Relaxed structures from a DFT study of these cases:
- methoxo(methyl)bis(methylcyclopentadienyl)hafnium adsorbed on a full inhibitor layer of 3-hexyne (bound by hexyne → C6H9* + ½ H2; 3.4 per nm²) on bare W(110)
- the reaction Hf(MeCp)2Me(OMe) → C14H19HfO* + H* (by C-H scission; Hf(MeCp)2Me(OMe) = methoxo(methyl)bis(methylcyclopentadienyl)hafnium) at a full inhibitor layer of 3-hexyne (bound by hexyne → C6H9* + ½ H2; 3.4 per nm²) on bare W(110)
- the reaction Hf(MeCp)2Me(OMe) → Hf(MeCp)2(OMe)* + Me* (Hf(MeCp)2Me(OMe) = methoxo(methyl)bis(methylcyclopentadienyl)hafnium) at a full inhibitor layer of 3-hexyne (bound by hexyne → C6H9* + ½ H2; 3.4 per nm²) on bare W(110)
- methoxo(methyl)bis(methylcyclopentadienyl)hafnium adsorbed on a full inhibitor layer of 3-hexyne (bound by hexyne → C6H9* + ½ H2; 3.4 per nm²), less one molecule per cell, on bare W(110)
- the reaction Hf(MeCp)2Me(OMe) → C14H19HfO* + H* (by C-H scission; Hf(MeCp)2Me(OMe) = methoxo(methyl)bis(methylcyclopentadienyl)hafnium) at a full inhibitor layer of 3-hexyne (bound by hexyne → C6H9* + ½ H2; 3.4 per nm²), less one molecule per cell, on bare W(110)
- the reaction Hf(MeCp)2Me(OMe) → Hf(MeCp)2(OMe)* + Me* (Hf(MeCp)2Me(OMe) = methoxo(methyl)bis(methylcyclopentadienyl)hafnium) at a full inhibitor layer of 3-hexyne (bound by hexyne → C6H9* + ½ H2; 3.4 per nm²), less one molecule per cell, on bare W(110)

They can include metastable forms and reference structures, such as a clean host or a free molecule. Learned potentials proposed many of the starting structures, and made any amorphous part.

A slab (C44H65HfOW84, net moment 0.9 μB), relaxed in r2SCAN+rVV10 with the first 42 atoms held:
195
Lattice="12.9382 0 0 -5.9863 11.47 0 0 0 32.5" pbc="T T F"
W 3.862 0.273 6
W 11.586 0.819 6
W 6.373 1.365 6
W 1.159 1.912 6
W 8.883 2.458 6
W 3.669 3.004 6
W -1.545 3.55 6
W 6.179 4.096 6
W 0.965 4.643 6
W 8.69 5.189 6
W 3.476 5.735 6
W -1.738 6.281 6
W 5.986 6.827 6
W 0.772 7.374 6
W 8.497 7.92 6
W 3.283 8.466 6
W -1.931 9.012 6
W 5.793 9.558 6
W 0.579 10.104 6
W -4.635 10.651 6
W 3.09 11.197 6
W 0 0 8.235
W 7.724 0.546 8.235
W 2.51 1.092 8.235
W 10.235 1.639 8.235
W 5.021 2.185 8.235
W -0.193 2.731 8.235
W 7.531 3.277 8.235
W 2.317 3.823 8.235
W 10.042 4.37 8.235
W 4.828 4.916 8.235
W -0.386 5.462 8.235
W 7.338 6.008 8.235
W 2.124 6.554 8.235
W -3.09 7.101 8.235
W 4.635 7.647 8.235
W -0.579 8.193 8.235
W 7.145 8.739 8.235
W 1.931 9.285 8.235
W -3.283 9.832 8.235
W 4.441 10.378 8.235
W -0.772 10.924 8.235
W -1.743 6.306 10.438
W 8.516 7.922 10.448
W -4.629 10.656 10.444
W 3.861 0.284 10.476
W 11.559 0.796 10.484
W 6.366 1.361 10.476
W 1.157 1.925 10.494
W 8.881 2.438 10.459
W 3.66 3.017 10.481
W -1.547 3.558 10.458
W 6.169 4.086 10.483
W 0.97 4.662 10.475
W 8.689 5.178 10.463
W 3.46 5.723 10.475
W 5.987 6.82 10.482
W 0.779 7.378 10.464
W 3.307 8.464 10.515
W -1.923 9.03 10.484
W 5.812 9.561 10.461
W 0.584 10.097 10.473
W 3.072 11.183 10.481
W -0.261 2.747 12.621
W 10.038 4.383 12.59
W -0.411 5.465 12.616
W 7.359 6.021 12.641
W -3.094 7.083 12.629
W 7.121 8.738 12.626
W -3.299 9.852 12.649
W 0.057 0.037 12.701
W 7.752 0.525 12.658
W 2.52 1.076 12.672
W 10.2 1.671 12.657
W 5.081 2.152 12.713
W 7.583 3.301 12.659
W 4.837 4.914 12.668
W 2.174 6.545 12.736
W 4.663 7.646 12.682
W -0.582 8.192 12.659
W 1.881 9.266 12.748
W -0.76 10.956 12.739
W 2.3 3.747 12.796
W 4.474 10.377 12.762
C 5.814 3.577 14.148
C 1.185 5.287 14.149
C -1.581 9.533 14.125
C 0.391 4.102 14.206
C 6.614 4.749 14.196
C -2.363 8.353 14.2
C 6.224 10.163 14.165
C 2.839 10.557 14.235
C 9.424 0.379 14.262
C 5.536 8.914 14.262
C 2.436 2.325 14.6
H 3.084 1.411 14.663
C 6.897 11.187 14.939
C 5.486 2.458 14.975
C 1.871 6.225 14.995
H 2.858 8.582 14.961
C 2.301 9.506 15.041
C -0.913 10.492 14.964
H 1.511 2.094 15.104
H 10.837 1.633 15.235
H 3.001 3.039 15.203
H 10.763 4.031 15.202
H 7.358 6.441 15.246
H 0.09 10.163 15.173
H -4.245 10.074 15.284
H 12.228 0.426 15.43
H 7.549 2.251 15.433
H -3.099 6.706 15.363
H 1.26 7.051 15.355
H 4.961 7.235 15.422
H 6.684 0.731 15.498
C 9.912 1.106 15.51
H 4.564 2.523 15.539
H 3.712 5.207 15.5
C 6.968 5.444 15.5
C -2.728 7.726 15.539
H -0.233 2.523 15.55
C -0.099 3.612 15.569
C 5.216 8.283 15.603
C 6.607 1.793 15.727
H 9.219 1.914 15.741
H 8.817 4.375 15.819
C -4.834 10.856 15.77
H 1.8 0.25 15.888
H 4.046 0.654 16.032
C -1.419 4.246 15.967
C 2.886 5.731 15.996
H -3.574 8.275 15.967
H 4.301 8.738 15.99
H -1.328 5.325 16.052
H 6.038 5.625 16.051
H -0.689 7.25 16.078
C -1.579 11.106 16.174
H 0.665 3.817 16.33
H 7.284 8.214 16.3
C 7.978 4.752 16.406
C 1.705 9.623 16.426
C -1.58 7.686 16.538
H -2.427 10.51 16.517
H 3.306 6.563 16.567
H 0.914 8.89 16.598
H 4.624 10.795 16.558
H 2.449 5.041 16.731
C 6.28 8.376 16.692
H 1.308 10.611 16.657
C 10.144 0.285 16.777
H 6.499 1.905 16.812
H -5.091 10.511 16.779
H -1.787 3.844 16.915
H 7.532 3.918 16.946
H -1.318 8.685 16.882
H -0.858 11.142 16.996
H 8.366 5.462 17.142
H 2.489 9.416 17.168
H 6.262 9.354 17.171
H 9.204 0.099 17.294
H 4.683 4.017 17.42
H -1.846 7.082 17.409
H 10.801 0.829 17.462
H 0.837 1.433 17.461
H 6.09 7.624 17.462
H 0.881 6.467 17.821
H 4.563 1.449 18.18
C 4.607 3.663 18.439
C 0.822 1.654 18.516
H -0.677 3.301 18.677
H 4.194 6.4 18.733
C 4.559 2.301 18.842
H -0.31 5.626 18.83
C 0.7 6.059 18.823
O 1.667 5.114 19.143
C -0.006 2.611 19.166
H 2.287 0.203 19.358
Hf 2.351 3.332 19.449
C 1.562 0.986 19.523
H 0.721 6.891 19.536
C 4.563 4.476 19.597
C 4.626 5.966 19.636
H 5.662 6.309 19.715
C 4.479 2.266 20.247
H 4.077 6.365 20.49
C 0.238 2.562 20.556
C 4.442 3.607 20.72
C 1.224 1.563 20.773
H 4.403 1.378 20.856
H -0.674 4.387 21.225
C -0.435 3.391 21.601
H 1.625 1.282 21.737
H 4.415 3.917 21.754
H -1.372 2.925 21.917
H 0.195 3.503 22.484

A slab (C44H65HfOW84), relaxed in r2SCAN+rVV10 with the first 42 atoms held:
195
Lattice="12.9382 0 0 -5.9863 11.47 0 0 0 32.5" pbc="T T F"
W 3.862 0.273 6
W 11.586 0.819 6
W 6.373 1.365 6
W 1.159 1.912 6
W 8.883 2.458 6
W 3.669 3.004 6
W -1.545 3.55 6
W 6.179 4.096 6
W 0.965 4.643 6
W 8.69 5.189 6
W 3.476 5.735 6
W -1.738 6.281 6
W 5.986 6.827 6
W 0.772 7.374 6
W 8.497 7.92 6
W 3.283 8.466 6
W -1.931 9.012 6
W 5.793 9.558 6
W 0.579 10.104 6
W -4.635 10.651 6
W 3.09 11.197 6
W 0 0 8.235
W 7.724 0.546 8.235
W 2.51 1.092 8.235
W 10.235 1.639 8.235
W 5.021 2.185 8.235
W -0.193 2.731 8.235
W 7.531 3.277 8.235
W 2.317 3.823 8.235
W 10.042 4.37 8.235
W 4.828 4.916 8.235
W -0.386 5.462 8.235
W 7.338 6.008 8.235
W 2.124 6.554 8.235
W -3.09 7.101 8.235
W 4.635 7.647 8.235
W -0.579 8.193 8.235
W 7.145 8.739 8.235
W 1.931 9.285 8.235
W -3.283 9.832 8.235
W 4.441 10.378 8.235
W -0.772 10.924 8.235
W 3.674 3.023 10.45
W 8.517 7.917 10.443
W -4.634 10.643 10.436
W 3.85 0.288 10.476
W 11.565 0.796 10.486
W 6.365 1.358 10.465
W 1.155 1.917 10.478
W 8.883 2.436 10.469
W -1.543 3.557 10.479
W 6.175 4.083 10.483
W 0.974 4.657 10.481
W 8.684 5.18 10.459
W 3.475 5.74 10.46
W -1.738 6.286 10.461
W 5.989 6.824 10.483
W 0.776 7.373 10.473
W 3.302 8.475 10.518
W -1.923 9.022 10.486
W 5.81 9.562 10.464
W 0.577 10.101 10.481
W 3.071 11.189 10.488
W 2.522 1.091 12.615
W -0.171 2.733 12.646
W 7.501 3.282 12.649
W 10.058 4.36 12.641
W 7.354 6.006 12.644
W -3.101 7.041 12.633
W 7.125 8.743 12.615
W -3.301 9.829 12.64
W 0.066 0.045 12.696
W 7.728 0.536 12.671
W 10.195 1.69 12.692
W 4.971 2.176 12.723
W 2.33 3.826 12.671
W 4.827 4.959 12.665
W -0.4 5.435 12.683
W 2.154 6.578 12.734
W 4.652 7.67 12.697
W -0.58 8.168 12.666
W -0.771 10.965 12.745
W 1.88 9.27 12.763
W 4.467 10.406 12.772
H 10.023 3.079 13.998
C -1.615 9.532 14.093
C 6.191 10.181 14.138
C 5.801 3.535 14.157
C 0.597 3.981 14.239
C 6.601 4.711 14.224
C 1.298 5.222 14.177
C -2.374 8.337 14.178
C 2.799 10.607 14.187
C 9.422 0.42 14.278
C 5.591 8.887 14.277
C 5.099 2.541 14.942
C -0.908 10.465 14.936
C 6.824 11.212 14.933
C 1.853 6.311 14.955
H 3.042 8.733 15.1
C 2.34 9.555 15.053
H 0.047 10.056 15.205
H 12.111 0.463 15.349
H 3.337 3.719 15.281
H 1.105 7.023 15.296
H 5.74 1.796 15.401
H 7.439 6.266 15.447
H -3.312 6.808 15.365
H -4.231 10.269 15.373
H -0.875 3.137 15.54
C 7.207 5.199 15.537
H 3.846 5.681 15.473
C -2.736 7.729 15.529
H 0.653 2.3 15.557
C 0.209 3.301 15.556
H 8.184 4.709 15.626
H 3.506 0.221 15.719
C 9.648 0.938 15.695
H 10.501 1.619 15.732
H 8.256 2.588 15.665
H 5.338 7.252 15.658
C 5.738 8.264 15.668
C 3.895 2.919 15.77
H -0.884 6.686 15.848
H 6.823 8.155 15.797
H 3.206 2.083 15.894
C 2.991 6.18 15.928
C -4.982 10.889 15.868
H 7.525 1.056 16.118
H -3.408 8.418 16.054
C -1.621 11.133 16.075
H 1.503 0.333 16.204
C 8.421 1.666 16.227
H 10.502 4.478 16.228
H 3.312 7.17 16.249
H 9.891 0.081 16.331
C -1.511 7.414 16.37
C 1.717 9.762 16.42
H -0.916 8.312 16.542
H 1.1 10.65 16.518
H 5.016 0.355 16.615
H 1.12 8.897 16.723
H 4.165 3.273 16.775
C 0.591 4.019 16.842
C 6.414 4.946 16.812
H 0.281 5.065 16.837
H 5.407 5.358 16.767
H 2.72 5.632 16.838
H 5.476 10.086 16.818
H -5.318 10.359 16.771
H -1.985 10.396 16.806
H 4.122 8.969 16.942
C 5.203 9.033 16.867
H 6.325 3.874 17
H 1.667 3.983 17.004
H 2.51 9.863 17.173
H 8.545 1.922 17.283
C 10.167 4.415 17.264
H -1.788 6.989 17.339
H 12.071 1.024 17.568
H 0.1 3.533 17.684
H 9.472 5.155 17.662
H 6.922 5.406 17.664
H 5.622 8.623 17.79
O 10.594 3.464 18.005
H 9.747 0.022 18.496
C 11.829 0.834 18.604
H 1.407 2.04 18.729
H 7.784 3.524 18.909
C 10.596 0.324 19.092
H 1.804 0.576 19.621
C 1.181 1.475 19.634
C -0.257 1.086 19.699
Hf 10.632 2.654 19.874
C 8.27 3.456 19.871
H 0.224 3.918 19.887
H 9.175 5.48 20.119
H -0.994 5.072 20.409
C 10.693 0.248 20.501
H 7.877 1.355 20.475
H 1.478 2.074 20.495
C -0.658 4.034 20.522
C 9.008 4.484 20.505
C 8.33 2.311 20.69
C 11.959 0.748 20.877
H 3.938 11.361 21.169
H -0.319 3.919 21.557
C 9.508 3.991 21.737
C 9.105 2.638 21.836
H 12.337 0.837 21.887
H -2.121 5.575 22.363
H 9.327 1.98 22.664
C 10.207 4.781 22.791
H -2.086 4.149 23.402
H 9.472 5.245 23.454

A slab (C44H65HfOW84), relaxed in r2SCAN+rVV10 with the first 42 atoms held:
195
Lattice="12.9382 0 0 -5.9863 11.47 0 0 0 32.5" pbc="T T F"
W 3.862 0.273 6
W 11.586 0.819 6
W 6.373 1.365 6
W 1.159 1.912 6
W 8.883 2.458 6
W 3.669 3.004 6
W -1.545 3.55 6
W 6.179 4.096 6
W 0.965 4.643 6
W 8.69 5.189 6
W 3.476 5.735 6
W -1.738 6.281 6
W 5.986 6.827 6
W 0.772 7.374 6
W 8.497 7.92 6
W 3.283 8.466 6
W -1.931 9.012 6
W 5.793 9.558 6
W 0.579 10.104 6
W -4.635 10.651 6
W 3.09 11.197 6
W 0 0 8.235
W 7.724 0.546 8.235
W 2.51 1.092 8.235
W 10.235 1.639 8.235
W 5.021 2.185 8.235
W -0.193 2.731 8.235
W 7.531 3.277 8.235
W 2.317 3.823 8.235
W 10.042 4.37 8.235
W 4.828 4.916 8.235
W -0.386 5.462 8.235
W 7.338 6.008 8.235
W 2.124 6.554 8.235
W -3.09 7.101 8.235
W 4.635 7.647 8.235
W -0.579 8.193 8.235
W 7.145 8.739 8.235
W 1.931 9.285 8.235
W -3.283 9.832 8.235
W 4.441 10.378 8.235
W -0.772 10.924 8.235
W 8.517 7.917 10.442
W -4.637 10.644 10.435
W 3.849 0.292 10.478
W 11.563 0.799 10.494
W 6.365 1.363 10.476
W 1.154 1.916 10.484
W 8.883 2.433 10.464
W 3.672 3.024 10.454
W -1.54 3.557 10.471
W 6.171 4.082 10.48
W 0.974 4.653 10.488
W 8.686 5.173 10.465
W 3.473 5.739 10.462
W -1.737 6.291 10.452
W 5.99 6.822 10.482
W 0.775 7.374 10.474
W 3.301 8.471 10.515
W -1.924 9.025 10.486
W 5.81 9.561 10.463
W 0.577 10.101 10.481
W 3.067 11.184 10.484
W 2.517 1.094 12.619
W 10.046 4.377 12.609
W 7.351 6.014 12.64
W -3.105 7.056 12.633
W 7.125 8.738 12.62
W -3.305 9.839 12.637
W 0.055 0.037 12.706
W 7.729 0.511 12.668
W 10.21 1.66 12.66
W 4.982 2.181 12.737
W -0.197 2.732 12.669
W 7.529 3.278 12.681
W 2.33 3.825 12.672
W 4.844 4.939 12.664
W -0.418 5.442 12.666
W 2.164 6.576 12.741
W 4.654 7.656 12.68
W -0.59 8.177 12.667
W -0.773 10.966 12.748
W 1.875 9.263 12.765
W 4.457 10.392 12.769
H 9.219 3.141 13.762
C -1.626 9.543 14.1
C 5.818 3.535 14.172
C 0.594 3.991 14.213
C 6.612 4.719 14.225
C 1.225 5.264 14.157
C -2.385 8.348 14.184
C 5.55 8.898 14.249
C 6.223 10.15 14.154
C 2.821 10.57 14.22
C 9.391 0.405 14.264
C -0.92 10.479 14.94
C 6.801 11.215 14.943
C 5.128 2.546 14.968
C 1.773 6.314 14.98
H 2.965 8.666 15.114
C 2.322 9.536 15.077
H 1.047 7.084 15.228
H 0.028 10.066 15.227
H -0.221 2.356 15.334
H 3.35 3.7 15.255
H 12.049 0.406 15.386
H 5.771 1.803 15.429
H 7.549 6.256 15.399
H -3.208 6.753 15.362
H -4.203 10.372 15.357
H 10.505 1.791 15.483
H 8.057 2.472 15.503
C 0.199 3.351 15.536
C 7.247 5.21 15.527
H 4.698 7.406 15.525
C -2.769 7.746 15.531
C 9.694 1.061 15.608
H 8.191 4.665 15.644
C 5.431 8.212 15.6
H 3.533 0.312 15.656
H -1.623 4.498 15.683
C 3.928 2.944 15.79
H 3.658 5.611 15.783
H 6.389 7.713 15.767
C -4.954 10.998 15.842
H 3.26 2.104 15.976
H -0.794 7.04 16.006
H -3.565 8.357 15.973
H 1.503 0.485 16.083
H 1.11 3.17 16.12
C 2.718 6.045 16.121
C -1.643 11.181 16.051
C 8.506 1.786 16.225
H 10.068 0.299 16.3
C -0.795 4.183 16.331
C 1.692 9.765 16.436
H 7.725 1.093 16.537
C -1.59 7.614 16.483
H 1.138 10.697 16.522
H 5.008 0.368 16.617
H 4.326 9.79 16.58
H -0.321 5.081 16.728
H 5.456 5.548 16.724
H 2.941 6.973 16.654
H -1.188 8.59 16.749
H 1.023 8.948 16.717
H 4.2 3.366 16.767
C 6.424 5.054 16.797
C 5.131 9.095 16.802
H -5.221 10.527 16.8
H -2.08 10.471 16.767
H 2.285 5.351 16.856
H 6.249 3.998 17.008
H 8.828 2.367 17.093
H 6 9.678 17.099
H -1.208 3.617 17.168
H 2.479 9.792 17.203
H -1.879 7.099 17.403
H 6.965 5.486 17.644
H 11.637 1.321 17.672
H 4.831 8.482 17.657
H 9.923 5.156 17.782
C 11.698 1.031 18.712
H 1.151 2.67 18.704
C 9.616 4.704 18.722
H 4.355 10.737 18.81
H 7.931 0.207 18.856
H 7.384 2.835 18.866
O 10.161 3.596 19.083
H -0.12 3.76 19.244
H 8.849 5.165 19.342
C 5.021 11.422 19.312
C 0.437 2.859 19.509
C 7.924 0.852 19.722
C -0.462 1.68 19.705
C 7.614 2.229 19.731
Hf 10.032 1.992 20.323
H 1.002 3.066 20.418
C 5.372 11.393 20.684
C 12.258 0.987 20.921
C 8.203 0.466 21.06
C 7.724 2.693 21.059
H 7.576 3.71 21.393
H 5.022 10.681 21.417
H 2.464 10.938 21.391
H -0.231 1.24 21.869
C 8.075 1.6 21.896
H -1.276 3.684 21.857
C 10.7 3.215 22.09
H 9.986 4.023 22.289
H 10.834 2.668 23.028
C 8.173 1.62 23.385
H 8.507 2.591 23.749
H 8.866 0.862 23.751
H 7.195 1.416 23.828

A slab (C30H45W84), relaxed in r2SCAN+rVV10 with the first 42 atoms held:
159
Lattice="12.9382 0 0 -5.9863 11.47 0 0 0 25" pbc="T T F"
W 3.862 0.273 6
W 11.586 0.819 6
W 6.373 1.365 6
W 1.159 1.912 6
W 8.883 2.458 6
W 3.669 3.004 6
W -1.545 3.55 6
W 6.179 4.096 6
W 0.965 4.643 6
W 8.69 5.189 6
W 3.476 5.735 6
W -1.738 6.281 6
W 5.986 6.827 6
W 0.772 7.374 6
W 8.497 7.92 6
W 3.283 8.466 6
W -1.931 9.012 6
W 5.793 9.558 6
W 0.579 10.104 6
W -4.635 10.651 6
W 3.09 11.197 6
W 0 0 8.235
W 7.724 0.546 8.235
W 2.51 1.092 8.235
W 10.235 1.639 8.235
W 5.021 2.185 8.235
W -0.193 2.731 8.235
W 7.531 3.277 8.235
W 2.317 3.823 8.235
W 10.042 4.37 8.235
W 4.828 4.916 8.235
W -0.386 5.462 8.235
W 7.338 6.008 8.235
W 2.124 6.554 8.235
W -3.09 7.101 8.235
W 4.635 7.647 8.235
W -0.579 8.193 8.235
W 7.145 8.739 8.235
W 1.931 9.285 8.235
W -3.283 9.832 8.235
W 4.441 10.378 8.235
W -0.772 10.924 8.235
W 8.518 7.916 10.443
W -4.638 10.645 10.434
W 3.851 0.292 10.476
W 11.562 0.8 10.497
W 6.364 1.361 10.471
W 1.156 1.917 10.485
W 8.882 2.434 10.461
W 3.673 3.026 10.453
W -1.541 3.553 10.474
W 6.173 4.083 10.483
W 0.974 4.654 10.491
W 8.688 5.172 10.463
W 3.474 5.74 10.464
W -1.734 6.293 10.453
W 5.991 6.822 10.482
W 0.776 7.374 10.473
W 3.303 8.472 10.514
W -1.924 9.026 10.485
W 5.81 9.562 10.464
W 0.578 10.099 10.479
W 3.07 11.185 10.485
W 2.52 1.099 12.615
W 10.038 4.367 12.595
W 7.359 6.003 12.643
W -3.098 7.063 12.63
W 7.124 8.736 12.62
W -3.308 9.841 12.634
W 0.061 0.038 12.705
W 7.735 0.527 12.666
W 10.203 1.678 12.662
W 4.981 2.184 12.732
W -0.204 2.736 12.678
W 7.544 3.279 12.657
W 2.331 3.826 12.676
W 4.841 4.943 12.668
W -0.419 5.444 12.67
W 2.161 6.579 12.74
W 4.657 7.657 12.687
W -0.584 8.179 12.667
W -0.765 10.971 12.743
W 1.881 9.274 12.763
W 4.462 10.386 12.77
C -1.619 9.548 14.095
C 5.84 3.536 14.163
C 0.6 3.993 14.221
C 6.637 4.712 14.227
C 1.225 5.268 14.159
C -2.383 8.358 14.173
C 6.229 10.154 14.152
C 2.836 10.582 14.227
C 9.394 0.419 14.253
C 5.552 8.906 14.258
C -0.912 10.48 14.936
C 6.82 11.212 14.938
C 5.15 2.543 14.956
C 1.778 6.32 14.979
H 2.951 8.672 15.109
C 2.324 9.554 15.079
H 1.05 7.086 15.235
H 0.039 10.069 15.215
H -0.184 2.345 15.346
H 3.378 3.703 15.255
H -3.249 6.754 15.299
H -4.181 10.36 15.319
H 12.08 0.409 15.391
H 5.797 1.805 15.418
H 10.497 1.901 15.352
H 7.525 6.278 15.394
H 8.077 2.512 15.496
C 0.251 3.332 15.548
C 7.256 5.223 15.529
C -2.788 7.733 15.499
C 9.733 1.134 15.556
H 8.217 4.707 15.636
H 4.684 7.447 15.562
C 5.42 8.251 15.624
H 3.54 0.303 15.667
C 3.955 2.943 15.785
H 3.674 5.628 15.765
H 6.374 7.749 15.81
C -4.929 10.975 15.824
H -1.594 4.42 15.856
H 3.285 2.104 15.969
H -0.833 6.972 15.962
H -3.576 8.347 15.952
H 1.529 0.455 16.085
H 1.186 3.133 16.085
C 2.732 6.049 16.113
C -1.629 11.176 16.053
C 8.544 1.827 16.207
H 10.189 0.425 16.255
C -0.695 4.145 16.418
C 1.691 9.788 16.435
H 7.785 1.112 16.524
C -1.622 7.541 16.455
H 1.146 10.725 16.516
H 5.023 0.364 16.614
H 4.328 9.874 16.553
H 5.468 5.516 16.738
H 2.947 6.973 16.655
H 1.014 8.976 16.711
H 4.234 3.358 16.762
C 6.45 5.049 16.807
H -0.218 5.064 16.756
H 2.309 5.343 16.842
H -1.205 8.498 16.765
C 5.111 9.165 16.804
H -5.188 10.476 16.768
H -2.055 10.46 16.769
H 6.308 3.991 17.029
H 8.864 2.399 17.082
H 5.988 9.732 17.109
H 2.473 9.812 17.203
H -0.998 3.572 17.298
H -1.933 6.991 17.346
H 6.982 5.504 17.646
H 4.777 8.575 17.661

A slab (C44H65HfOW84, net moment 1 μB), relaxed in r2SCAN+rVV10 with the first 42 atoms held:
195
Lattice="12.9382 0 0 -5.9863 11.47 0 0 0 32.5" pbc="T T F"
W 3.862 0.273 6
W 11.586 0.819 6
W 6.373 1.365 6
W 1.159 1.912 6
W 8.883 2.458 6
W 3.669 3.004 6
W -1.545 3.55 6
W 6.179 4.096 6
W 0.965 4.643 6
W 8.69 5.189 6
W 3.476 5.735 6
W -1.738 6.281 6
W 5.986 6.827 6
W 0.772 7.374 6
W 8.497 7.92 6
W 3.283 8.466 6
W -1.931 9.012 6
W 5.793 9.558 6
W 0.579 10.104 6
W -4.635 10.651 6
W 3.09 11.197 6
W 0 0 8.235
W 7.724 0.546 8.235
W 2.51 1.092 8.235
W 10.235 1.639 8.235
W 5.021 2.185 8.235
W -0.193 2.731 8.235
W 7.531 3.277 8.235
W 2.317 3.823 8.235
W 10.042 4.37 8.235
W 4.828 4.916 8.235
W -0.386 5.462 8.235
W 7.338 6.008 8.235
W 2.124 6.554 8.235
W -3.09 7.101 8.235
W 4.635 7.647 8.235
W -0.579 8.193 8.235
W 7.145 8.739 8.235
W 1.931 9.285 8.235
W -3.283 9.832 8.235
W 4.441 10.378 8.235
W -0.772 10.924 8.235
W 8.517 7.917 10.442
W -4.637 10.645 10.435
W 3.849 0.292 10.478
W 11.563 0.799 10.494
W 6.365 1.363 10.476
W 1.153 1.916 10.484
W 8.883 2.433 10.465
W 3.672 3.024 10.454
W -1.54 3.557 10.472
W 6.172 4.082 10.479
W 0.974 4.653 10.488
W 8.687 5.173 10.465
W 3.473 5.739 10.462
W -1.737 6.291 10.452
W 5.99 6.822 10.482
W 0.775 7.374 10.474
W 3.301 8.471 10.515
W -1.924 9.025 10.486
W 5.81 9.561 10.463
W 0.578 10.101 10.48
W 3.068 11.185 10.484
W 2.517 1.095 12.619
W 10.046 4.376 12.609
W 7.351 6.013 12.641
W -3.104 7.057 12.633
W 7.125 8.739 12.619
W -3.305 9.84 12.637
W 0.055 0.037 12.705
W 7.728 0.51 12.668
W 10.209 1.66 12.661
W 4.982 2.181 12.735
W -0.197 2.732 12.67
W 7.529 3.278 12.681
W 2.33 3.825 12.673
W 4.843 4.938 12.662
W -0.418 5.442 12.666
W 2.164 6.576 12.74
W 4.654 7.656 12.68
W -0.588 8.177 12.667
W -0.772 10.967 12.746
W 1.875 9.263 12.764
W 4.457 10.392 12.769
H 9.218 3.14 13.761
C -1.621 9.542 14.1
C 5.817 3.535 14.172
C 0.593 3.992 14.213
C 6.61 4.717 14.223
C 1.224 5.264 14.157
C -2.384 8.351 14.181
C 5.549 8.9 14.248
C 6.223 10.151 14.154
C 2.823 10.57 14.221
C 9.39 0.405 14.266
C -0.92 10.482 14.939
C 6.801 11.216 14.942
C 5.127 2.546 14.967
C 1.772 6.315 14.979
H 2.96 8.664 15.111
C 2.321 9.537 15.077
H 1.046 7.084 15.227
H 0.032 10.079 15.223
H -0.227 2.355 15.326
H 3.348 3.7 15.253
H -3.212 6.749 15.348
H 12.049 0.407 15.384
H 5.77 1.804 15.429
H 7.547 6.26 15.391
H -4.205 10.37 15.359
H 10.508 1.795 15.476
H 8.058 2.475 15.508
C 0.195 3.349 15.533
C 7.244 5.214 15.524
H 4.688 7.41 15.519
C -2.772 7.742 15.523
C 9.697 1.065 15.606
H 8.188 4.669 15.645
C 5.425 8.213 15.597
H 3.528 0.31 15.656
H -1.629 4.492 15.687
C 3.925 2.944 15.788
H 3.655 5.61 15.784
H 6.379 7.708 15.765
C -4.955 10.999 15.842
H 3.257 2.104 15.972
H -0.799 7.033 15.999
H -3.57 8.35 15.966
C -1.645 11.181 16.05
H 1.502 0.485 16.082
H 1.104 3.162 16.116
C 2.716 6.045 16.121
C 8.512 1.792 16.229
H 10.076 0.306 16.299
C -0.798 4.178 16.331
C 1.69 9.766 16.435
C -1.597 7.603 16.478
H 1.142 10.701 16.524
H 5.003 0.368 16.617
H 7.735 1.099 16.551
H 4.327 9.796 16.579
H -0.323 5.078 16.725
H 5.451 5.556 16.715
H 2.939 6.973 16.655
H 1.016 8.952 16.713
H 4.198 3.364 16.765
C 6.42 5.064 16.793
H -1.196 8.578 16.753
C 5.128 9.095 16.799
H -5.225 10.531 16.8
H -2.08 10.468 16.764
H 2.28 5.352 16.855
H 6.247 4.01 17.01
H 8.842 2.375 17.093
H 5.999 9.672 17.099
H -1.206 3.616 17.172
H 2.476 9.786 17.202
H -1.889 7.081 17.392
H 6.958 5.501 17.638
H 11.671 1.317 17.671
H 4.824 8.482 17.653
H 9.875 5.112 17.756
C 11.737 1.023 18.71
H 1.198 2.658 18.694
C 9.598 4.679 18.713
H 4.377 10.742 18.817
H 7.966 0.22 18.866
H 7.417 2.849 18.88
O 10.2 3.573 19.1
H -0.081 3.744 19.233
H 8.819 5.119 19.33
C 5.051 11.421 19.314
C 0.482 2.846 19.498
C 7.959 0.864 19.732
C -0.415 1.667 19.697
C 7.643 2.241 19.743
Hf 10.072 2.01 20.322
H 1.047 3.057 20.407
C 5.409 11.389 20.684
C 12.303 0.978 20.915
C 8.236 0.477 21.071
C 7.754 2.703 21.071
H 7.608 3.72 21.406
H 5.056 10.683 21.419
H 2.497 10.949 21.402
H -0.181 1.229 21.861
C 8.107 1.609 21.906
H -1.228 3.657 21.894
C 10.745 3.189 22.117
H 10.036 3.996 22.331
H 10.873 2.618 23.042
C 8.204 1.629 23.395
H 8.897 0.871 23.762
H 7.226 1.423 23.838
H 8.537 2.6 23.76
